Relaxed structures from a DFT study of C2H2 adsorbed on Si-terminated IrSi(011) (axes b < a < c)

They can include metastable forms and reference structures, such as a clean host or a free molecule. Learned potentials proposed many of the starting structures, and made any amorphous part.

A slab (C2H2Ir48Si48), relaxed in rev-vdW-DF2 with the first 48 atoms held:
100
Lattice="13.176 0 0 -5.5698 11.9409 0 0 0 22.5" pbc="T T F"
Si 6.923 2.416 6
Si -0.296 2.818 6
Si 2.237 5.401 6
Si 8.194 5.803 6
Si -2.449 8.386 6
Si 3.507 8.788 6
Si 6.04 11.371 6
Si -1.179 11.774 6
Ir 0.398 0.6 6.788
Ir 4.62 2.107 6.788
Ir 8.888 3.585 6.788
Ir -0.066 5.092 6.788
Ir 4.201 6.571 6.788
Ir 8.423 8.078 6.788
Ir -0.485 9.556 6.788
Ir 3.737 11.063 6.788
Ir 6.696 0.194 7.05
Ir 10.963 1.672 7.05
Ir 2.009 3.179 7.05
Ir 6.277 4.657 7.05
Ir -2.677 6.164 7.05
Ir 1.59 7.643 7.05
Ir 5.812 9.15 7.05
Ir -3.096 10.628 7.05
Si 2.703 0.961 7.837
Si 8.66 1.364 7.837
Si 11.193 3.947 7.837
Si 3.973 4.349 7.837
Si 6.506 6.932 7.837
Si -0.713 7.334 7.837
Si 1.82 9.917 7.837
Si 7.777 10.319 7.837
Si 12.434 0.724 8.916
Si 5.215 1.126 8.916
Si 7.747 3.709 8.916
Si 0.528 4.111 8.916
Si 3.061 6.694 8.916
Si 9.018 7.096 8.916
Si -1.625 9.68 8.916
Si 4.331 10.082 8.916
Ir 10.131 0.415 9.704
Ir 1.222 1.894 9.704
Ir 5.444 3.401 9.704
Ir 9.712 4.879 9.704
Ir 0.758 6.386 9.704
Ir 5.025 7.864 9.704
Ir -3.929 9.371 9.704
Ir 0.339 10.849 9.704
Ir 7.518 1.499 9.906
Ir -1.379 2.97 9.908
Ir 2.836 4.504 9.931
Ir 7.114 5.958 9.906
Ir -1.855 7.465 9.91
Ir 2.426 8.94 9.904
Ir 6.642 10.457 9.915
Ir 3.329 0.007 9.954
Si 3.505 2.307 10.675
Si 9.496 2.648 10.723
Si -1.178 5.247 10.73
Si 4.841 5.63 10.722
Si 7.309 8.237 10.741
Si 0.133 8.605 10.721
Si 2.628 11.216 10.728
Si -4.559 11.603 10.727
Si 0.088 2.058 11.891
Si 6.07 2.458 11.892
Si 8.576 5.082 11.877
Si 1.416 5.418 11.863
Si 3.896 8.079 11.879
Si -3.264 8.394 11.884
Si -0.807 10.986 11.863
Si 5.215 11.397 11.874
Ir 6.808 0.231 12.538
Ir 2.123 3.185 12.497
Ir -3.139 10.719 12.533
Ir 10.942 1.804 12.553
Ir 6.272 4.787 12.569
Ir -2.544 6.195 12.582
Ir 1.587 7.764 12.552
Ir 5.94 9.191 12.589
Ir 4.11 1.216 12.661
Ir 3.648 5.807 12.736
Ir 8.331 2.83 12.774
Ir -0.516 4.271 12.777
Ir 7.969 7.258 12.784
Ir -1.016 8.78 12.78
Ir 3.282 10.258 12.793
Ir 7.442 11.774 12.764
Si 9.061 0.601 13.396
Si 10.313 3.983 13.407
Si -0.286 6.547 13.407
Si 5.623 6.968 13.41
Si 8.193 9.533 13.428
Si 0.955 9.955 13.404
Si 4.399 3.642 13.512
Si 1.796 0.915 13.568
C 3.852 2.254 14.592
C 2.346 2.377 14.563
H 1.807 2.921 15.348
H 4.373 1.749 15.414

A slab (C2H2Ir48Si48), relaxed in rev-vdW-DF2 with the first 48 atoms held:
100
Lattice="13.176 0 0 -5.5698 11.9409 0 0 0 22.5" pbc="T T F"
Si 6.923 2.416 6
Si -0.296 2.818 6
Si 2.237 5.401 6
Si 8.194 5.803 6
Si -2.449 8.386 6
Si 3.507 8.788 6
Si 6.04 11.371 6
Si -1.179 11.774 6
Ir 0.398 0.6 6.788
Ir 4.62 2.107 6.788
Ir 8.888 3.585 6.788
Ir -0.066 5.092 6.788
Ir 4.201 6.571 6.788
Ir 8.423 8.078 6.788
Ir -0.485 9.556 6.788
Ir 3.737 11.063 6.788
Ir 6.696 0.194 7.05
Ir 10.963 1.672 7.05
Ir 2.009 3.179 7.05
Ir 6.277 4.657 7.05
Ir -2.677 6.164 7.05
Ir 1.59 7.643 7.05
Ir 5.812 9.15 7.05
Ir -3.096 10.628 7.05
Si 2.703 0.961 7.837
Si 8.66 1.364 7.837
Si 11.193 3.947 7.837
Si 3.973 4.349 7.837
Si 6.506 6.932 7.837
Si -0.713 7.334 7.837
Si 1.82 9.917 7.837
Si 7.777 10.319 7.837
Si 12.434 0.724 8.916
Si 5.215 1.126 8.916
Si 7.747 3.709 8.916
Si 0.528 4.111 8.916
Si 3.061 6.694 8.916
Si 9.018 7.096 8.916
Si -1.625 9.68 8.916
Si 4.331 10.082 8.916
Ir 10.131 0.415 9.704
Ir 1.222 1.894 9.704
Ir 5.444 3.401 9.704
Ir 9.712 4.879 9.704
Ir 0.758 6.386 9.704
Ir 5.025 7.864 9.704
Ir -3.929 9.371 9.704
Ir 0.339 10.849 9.704
Ir 7.531 1.507 9.921
Ir -1.365 2.984 9.949
Ir 2.83 4.485 9.903
Ir 7.106 5.951 9.91
Ir -1.852 7.491 9.87
Ir 2.416 8.936 9.917
Ir 6.636 10.459 9.906
Ir -2.26 11.925 9.909
Si 3.526 2.262 10.724
Si -1.151 5.281 10.654
Si 4.804 5.633 10.725
Si 7.307 8.239 10.709
Si 0.128 8.604 10.749
Si 2.622 11.223 10.736
Si -4.553 11.589 10.727
Si 9.5 2.641 10.783
Si 0.076 2.02 11.857
Si 6.146 2.455 11.894
Si 8.551 5.054 11.889
Si 1.346 5.417 11.891
Si 3.831 8.057 11.886
Si -3.279 8.431 11.853
Si -0.792 11.049 11.886
Si 5.21 11.416 11.887
Ir -2.569 6.192 12.355
Ir 2.138 3.191 12.524
Ir 5.914 9.184 12.536
Ir 6.832 0.241 12.591
Ir 10.924 1.761 12.585
Ir 6.247 4.798 12.564
Ir 1.517 7.727 12.596
Ir -3.107 10.757 12.569
Ir -0.581 4.147 12.665
Ir 4.184 1.296 12.779
Ir 3.621 5.806 12.766
Ir 7.953 7.265 12.751
Ir -1.059 8.796 12.784
Ir 3.27 10.245 12.781
Ir 7.463 11.766 12.784
Ir 8.381 2.877 12.86
Si 9.074 0.589 13.443
Si 1.844 0.997 13.409
Si 4.377 3.58 13.39
Si 5.606 6.98 13.39
Si 8.18 9.532 13.4
Si 0.937 9.937 13.406
Si 10.312 4.129 13.619
Si -0.474 6.545 13.551
C -0.389 5.056 14.708
C -1.447 4.118 14.849
H 0.544 4.854 15.249
H -1.272 3.245 15.489

A slab (C2H2Ir48Si48), relaxed in rev-vdW-DF2 with the first 48 atoms held:
100
Lattice="13.176 0 0 -5.5698 11.9409 0 0 0 22.5" pbc="T T F"
Si 6.923 2.416 6
Si -0.296 2.818 6
Si 2.237 5.401 6
Si 8.194 5.803 6
Si -2.449 8.386 6
Si 3.507 8.788 6
Si 6.04 11.371 6
Si -1.179 11.774 6
Ir 0.398 0.6 6.788
Ir 4.62 2.107 6.788
Ir 8.888 3.585 6.788
Ir -0.066 5.092 6.788
Ir 4.201 6.571 6.788
Ir 8.423 8.078 6.788
Ir -0.485 9.556 6.788
Ir 3.737 11.063 6.788
Ir 6.696 0.194 7.05
Ir 10.963 1.672 7.05
Ir 2.009 3.179 7.05
Ir 6.277 4.657 7.05
Ir -2.677 6.164 7.05
Ir 1.59 7.643 7.05
Ir 5.812 9.15 7.05
Ir -3.096 10.628 7.05
Si 2.703 0.961 7.837
Si 8.66 1.364 7.837
Si 11.193 3.947 7.837
Si 3.973 4.349 7.837
Si 6.506 6.932 7.837
Si -0.713 7.334 7.837
Si 1.82 9.917 7.837
Si 7.777 10.319 7.837
Si 12.434 0.724 8.916
Si 5.215 1.126 8.916
Si 7.747 3.709 8.916
Si 0.528 4.111 8.916
Si 3.061 6.694 8.916
Si 9.018 7.096 8.916
Si -1.625 9.68 8.916
Si 4.331 10.082 8.916
Ir 10.131 0.415 9.704
Ir 1.222 1.894 9.704
Ir 5.444 3.401 9.704
Ir 9.712 4.879 9.704
Ir 0.758 6.386 9.704
Ir 5.025 7.864 9.704
Ir -3.929 9.371 9.704
Ir 0.339 10.849 9.704
Ir 7.522 1.503 9.91
Ir -1.371 2.975 9.903
Ir 7.116 5.959 9.91
Ir -1.848 7.471 9.912
Ir 2.427 8.944 9.911
Ir 6.638 10.454 9.907
Ir -2.261 11.924 9.904
Ir 2.839 4.488 9.958
Si 3.502 2.268 10.73
Si 9.506 2.654 10.727
Si -1.17 5.251 10.741
Si 4.839 5.636 10.732
Si 7.318 8.24 10.749
Si 0.134 8.619 10.743
Si 2.63 11.224 10.739
Si -4.549 11.607 10.729
Si 0.168 2.106 11.903
Si 6.132 2.492 11.877
Si 8.601 5.127 11.882
Si 1.452 5.489 11.869
Si 3.915 8.11 11.884
Si -3.233 8.455 11.886
Si -0.781 11.085 11.873
Si 5.251 11.436 11.875
Ir 10.99 1.843 12.543
Ir 6.842 0.283 12.567
Ir 6.301 4.82 12.592
Ir -2.523 6.248 12.591
Ir 1.61 7.819 12.594
Ir 5.968 9.232 12.595
Ir -3.09 10.793 12.564
Ir 2.107 3.303 12.694
Ir 4.161 1.327 12.755
Ir 8.38 2.872 12.791
Ir -0.496 4.332 12.805
Ir 3.7 5.856 12.772
Ir 8.005 7.311 12.81
Ir -0.995 8.848 12.804
Ir 3.314 10.302 12.805
Ir 7.485 11.818 12.751
Si 9.105 0.644 13.401
Si 4.429 3.595 13.403
Si 10.353 4.027 13.405
Si -0.274 6.613 13.414
Si 5.663 7.016 13.409
Si 8.222 9.599 13.423
Si 0.979 10.015 13.41
Si 1.877 0.959 13.652
C 1.643 3.121 14.724
C 1.605 1.873 15.235
H 1.465 4.039 15.3
H 1.385 1.599 16.27

A slab (C2H2Ir48Si48), relaxed in rev-vdW-DF2 with the first 48 atoms held:
100
Lattice="13.176 0 0 -5.5698 11.9409 0 0 0 22.5" pbc="T T F"
Si 6.923 2.416 6
Si -0.296 2.818 6
Si 2.237 5.401 6
Si 8.194 5.803 6
Si -2.449 8.386 6
Si 3.507 8.788 6
Si 6.04 11.371 6
Si -1.179 11.774 6
Ir 0.398 0.6 6.788
Ir 4.62 2.107 6.788
Ir 8.888 3.585 6.788
Ir -0.066 5.092 6.788
Ir 4.201 6.571 6.788
Ir 8.423 8.078 6.788
Ir -0.485 9.556 6.788
Ir 3.737 11.063 6.788
Ir 6.696 0.194 7.05
Ir 10.963 1.672 7.05
Ir 2.009 3.179 7.05
Ir 6.277 4.657 7.05
Ir -2.677 6.164 7.05
Ir 1.59 7.643 7.05
Ir 5.812 9.15 7.05
Ir -3.096 10.628 7.05
Si 2.703 0.961 7.837
Si 8.66 1.364 7.837
Si 11.193 3.947 7.837
Si 3.973 4.349 7.837
Si 6.506 6.932 7.837
Si -0.713 7.334 7.837
Si 1.82 9.917 7.837
Si 7.777 10.319 7.837
Si 12.434 0.724 8.916
Si 5.215 1.126 8.916
Si 7.747 3.709 8.916
Si 0.528 4.111 8.916
Si 3.061 6.694 8.916
Si 9.018 7.096 8.916
Si -1.625 9.68 8.916
Si 4.331 10.082 8.916
Ir 10.131 0.415 9.704
Ir 1.222 1.894 9.704
Ir 5.444 3.401 9.704
Ir 9.712 4.879 9.704
Ir 0.758 6.386 9.704
Ir 5.025 7.864 9.704
Ir -3.929 9.371 9.704
Ir 0.339 10.849 9.704
Ir 7.519 1.501 9.913
Ir -1.376 2.976 9.904
Ir 2.834 4.486 9.925
Ir 7.114 5.966 9.916
Ir -1.854 7.474 9.913
Ir 2.43 8.949 9.909
Ir 6.629 10.448 9.912
Ir -2.251 11.932 9.943
Si 3.474 2.296 10.745
Si 9.491 2.662 10.728
Si -1.172 5.253 10.738
Si 4.823 5.635 10.747
Si 0.139 8.617 10.721
Si -4.538 11.611 10.678
Si 7.307 8.243 10.769
Si 2.613 11.227 10.751
Si -0.745 11.085 11.849
Si 0.123 2.118 11.877
Si 6.129 2.494 11.883
Si 8.579 5.144 11.893
Si 1.455 5.432 11.892
Si 3.911 8.097 11.892
Si -3.269 8.468 11.891
Si 5.195 11.411 11.866
Ir 10.965 1.828 12.523
Ir 6.84 0.282 12.611
Ir 6.287 4.83 12.602
Ir -2.528 6.249 12.576
Ir 1.6 7.789 12.564
Ir 5.941 9.218 12.619
Ir -3.032 10.794 12.556
Ir 7.447 11.789 12.633
Ir 4.193 1.339 12.733
Ir 2.131 3.205 12.671
Ir 8.368 2.877 12.796
Ir -0.501 4.303 12.801
Ir 3.682 5.838 12.799
Ir 8.007 7.352 12.825
Ir -0.991 8.831 12.77
Ir 3.29 10.287 12.815
Si 9.092 0.64 13.414
Si 4.399 3.594 13.429
Si 10.343 4.028 13.393
Si -0.275 6.588 13.401
Si 5.653 7.012 13.426
Si 0.966 9.99 13.413
Si 1.731 0.994 13.614
Si 8.137 9.667 13.605
C -3.598 10.227 14.668
C -3.127 11.57 14.713
H -2.972 9.466 15.152
H -2.183 11.739 15.249

A slab (C2H2Ir48Si48), relaxed in rev-vdW-DF2 with the first 48 atoms held:
100
Lattice="13.176 0 0 -5.5698 11.9409 0 0 0 22.5" pbc="T T F"
Si 6.923 2.416 6
Si -0.296 2.818 6
Si 2.237 5.401 6
Si 8.194 5.803 6
Si -2.449 8.386 6
Si 3.507 8.788 6
Si 6.04 11.371 6
Si -1.179 11.774 6
Ir 0.398 0.6 6.788
Ir 4.62 2.107 6.788
Ir 8.888 3.585 6.788
Ir -0.066 5.092 6.788
Ir 4.201 6.571 6.788
Ir 8.423 8.078 6.788
Ir -0.485 9.556 6.788
Ir 3.737 11.063 6.788
Ir 6.696 0.194 7.05
Ir 10.963 1.672 7.05
Ir 2.009 3.179 7.05
Ir 6.277 4.657 7.05
Ir -2.677 6.164 7.05
Ir 1.59 7.643 7.05
Ir 5.812 9.15 7.05
Ir -3.096 10.628 7.05
Si 2.703 0.961 7.837
Si 8.66 1.364 7.837
Si 11.193 3.947 7.837
Si 3.973 4.349 7.837
Si 6.506 6.932 7.837
Si -0.713 7.334 7.837
Si 1.82 9.917 7.837
Si 7.777 10.319 7.837
Si 12.434 0.724 8.916
Si 5.215 1.126 8.916
Si 7.747 3.709 8.916
Si 0.528 4.111 8.916
Si 3.061 6.694 8.916
Si 9.018 7.096 8.916
Si -1.625 9.68 8.916
Si 4.331 10.082 8.916
Ir 10.131 0.415 9.704
Ir 1.222 1.894 9.704
Ir 5.444 3.401 9.704
Ir 9.712 4.879 9.704
Ir 0.758 6.386 9.704
Ir 5.025 7.864 9.704
Ir -3.929 9.371 9.704
Ir 0.339 10.849 9.704
Ir 7.524 1.494 9.902
Ir -1.381 2.972 9.912
Ir 2.83 4.479 9.907
Ir 7.103 5.953 9.897
Ir -1.847 7.479 9.91
Ir 2.422 8.934 9.92
Ir 6.642 10.457 9.916
Ir -2.26 11.93 9.917
Si 3.533 2.271 10.731
Si 9.498 2.647 10.729
Si -1.184 5.264 10.71
Si 7.316 8.228 10.723
Si 2.637 11.215 10.721
Si -4.554 11.601 10.742
Si 4.781 5.643 10.783
Si 0.142 8.613 10.757
Si 6.136 2.458 11.832
Si 1.436 5.509 11.824
Si 0.074 2.115 11.868
Si 8.589 5.099 11.856
Si 3.879 7.998 11.91
Si -3.247 8.461 11.88
Si -0.796 11.07 11.879
Si 5.246 11.413 11.88
Ir 6.831 0.255 12.549
Ir 6.29 4.796 12.52
Ir 10.953 1.816 12.571
Ir 2.08 3.282 12.585
Ir -2.554 6.237 12.563
Ir 5.931 9.174 12.551
Ir -3.096 10.794 12.597
Ir 1.591 7.794 12.656
Ir 4.189 1.35 12.79
Ir 8.36 2.85 12.789
Ir -0.533 4.319 12.752
Ir 7.987 7.288 12.786
Ir -1.018 8.835 12.804
Ir 3.3 10.258 12.769
Ir 7.48 11.819 12.801
Ir 3.666 5.757 12.971
Si 9.082 0.597 13.397
Si 1.871 1.046 13.411
Si 10.328 4.019 13.403
Si -0.31 6.59 13.393
Si 5.682 6.95 13.436
Si 8.188 9.57 13.397
Si 0.966 9.997 13.418
Si 4.682 3.486 13.652
C 2.376 4.409 14.314
H 1.525 4.877 14.817
C 3.65 4.408 14.88
H 3.909 4.918 15.812
